Relaxed surfaces of MnCoAl (I4mm)

Miller indices refer to the conventional cell with roughly a = 3.0 Å, c = 8.2 Å. A slab's termination, or an adsorbate's site, needn't be the most stable one. Unless it was free, the lattice is the bulk crystal's, which may come from another functional.

A (001) slab (4 Al, 4 Co and 4 Mn atoms, net moment 20.2 μB), relaxed in r2SCAN with the first 6 atoms held:
12
Lattice="2.9967 0 0 0 2.9967 0 0 0 29.8505" pbc="T T F"
Al 1.498 1.498 11.441
Co 0 0 12.757
Mn 1.498 1.498 14.108
Al 0 0 15.743
Co 1.498 1.498 17.058
Mn 0 0 18.409
Al 0 0 7.159
Co 1.498 1.498 8.433
Mn 0 0 9.8
Al 1.498 1.498 20.015
Co 0 0 21.288
Mn 1.498 1.498 22.699

A (110) slab (5 Al, 5 Co and 5 Mn atoms, net moment 24.8 μB), relaxed in r2SCAN:
15
Lattice="4.2379 0 0 -2.119 4.3014 0 0 0 22.7559" pbc="T T F"
Al 2.119 1.58 7.118
Mn 2.119 4.274 7.099
Co 0 2.887 7.247
Al 0 1.599 9.273
Co 2.119 2.949 9.271
Mn 0 4.275 9.256
Al 2.119 1.613 11.378
Co 0 2.941 11.378
Mn 2.119 4.278 11.378
Al 0 1.599 13.483
Co 2.119 2.949 13.484
Mn 0 4.275 13.5
Co 0 2.887 15.509
Al 2.119 1.58 15.638
Mn 2.119 4.274 15.657

A (103) slab (5 Al, 5 Co and 5 Mn atoms, net moment 24.8 μB), relaxed in r2SCAN with the first 3 atoms held:
15
Lattice="2.9967 0 0 -1.4983 6.2215 0 0 0 22.7127" pbc="T T F"
Mn 1.498 1.869 11.284
Co 1.498 6.075 11.344
Al 0 4.082 11.429
Mn 0 0.021 6.981
Al 1.499 2.244 7.323
Co 0 4.282 7.391
Al 1.499 0.054 9.293
Co 0 2.061 9.348
Mn 1.499 4.081 9.256
Al 0 1.917 13.416
Mn 0 5.929 13.35
Co 1.498 3.908 13.462
Co 1.498 1.55 15.264
Mn 0 3.591 15.526
Al 1.498 5.865 15.537

A (105) slab (7 Al, 7 Co and 7 Mn atoms, net moment 35.6 μB), relaxed in r2SCAN with the first 7 atoms held:
21
Lattice="2.9967 0 0 -1.4983 8.6387 0 0 0 24.0528" pbc="T T F"
Co 0 8.336 10.519
Mn 0 1.669 10.944
Al 1.498 3.782 11.616
Co 0 5.737 12.011
Mn 1.498 7.709 12.437
Al 1.498 1.184 13.108
Co 0 3.138 13.503
Al 0 2.986 7.215
Co 1.498 4.872 7.709
Mn 0 6.902 7.803
Al 0 0.348 8.603
Co 1.498 2.309 9.069
Mn 0 4.301 9.518
Al 1.498 6.409 10.069
Mn 1.498 5.101 13.927
Al 0 7.204 14.498
Co 0 0.497 14.926
Mn 1.498 2.435 15.505
Al 0 4.642 16.067
Co 1.498 6.53 16.261
Mn 0 8.516 16.847
